Relaxed crystal structures

ZrCoAs (Pnma), relaxed in LDA:
{"group": "Pnma", "cell": {"a": 6.407, "b": 3.772, "c": 7.14}, "sites": [["Zr", "4c", 0.0174, 0.25, 0.6875], ["Co", "4c", 0.1379, 0.25, 0.0627], ["As", "4c", 0.7713, 0.25, 0.1137]]}

ZrCoAs (F-43m), relaxed in LDA:
{"group": "F-43m", "cell": {"a": 5.722}, "sites": [["Zr", "4a", 0, 0, 0], ["As", "4b", 0.5, 0.5, 0.5], ["Co", "4c", 0.25, 0.25, 0.25]]}

ZrCo2Be (Fm-3m), relaxed in r2SCAN:
{"group": "Fm-3m", "cell": {"a": 5.872}, "sites": [["Zr", "4a", 0, 0, 0], ["Be", "4b", 0.5, 0.5, 0.5], ["Co", "8c", 0.25, 0.25, 0.25]]}

ZrCoRuAl (I-4m2), relaxed in r2SCAN:
{"group": "I-4m2", "cell": {"a": 4.339, "c": 31.153}, "sites": [["Co", "2a", 0, 0, 0], ["Co", "4e", 0, 0, 0.1005], ["Co", "4e", 0, 0, 0.2003], ["Ru", "2b", 0, 0, 0.5], ["Ru", "4e", 0, 0, 0.2997], ["Ru", "4e", 0, 0, 0.3998], ["Zr", "2c", 0, 0.5, 0.25], ["Zr", "4f", 0, 0.5, 0.0501], ["Zr", "4f", 0, 0.5, 0.6503], ["Al", "2d", 0, 0.5, 0.75], ["Al", "4f", 0, 0.5, 0.1502], ["Al", "4f", 0, 0.5, 0.5502]]}

ZrCoRuAl (P42/mmc), relaxed in r2SCAN:
{"group": "P4_2/mmc", "cell": {"a": 4.341, "c": 24.881}, "sites": [["Zr", "2a", 0, 0, 0], ["Zr", "2e", 0, 0, 0.25], ["Zr", "4h", 0.5, 0.5, 0.1252], ["Al", "2b", 0.5, 0.5, 0], ["Al", "2f", 0.5, 0.5, 0.25], ["Al", "4g", 0, 0, 0.1252], ["Co", "4i", 0, 0.5, 0.0629], ["Co", "4i", 0, 0.5, 0.1879], ["Ru", "4i", 0, 0.5, 0.3122], ["Ru", "4i", 0, 0.5, 0.4374]]}
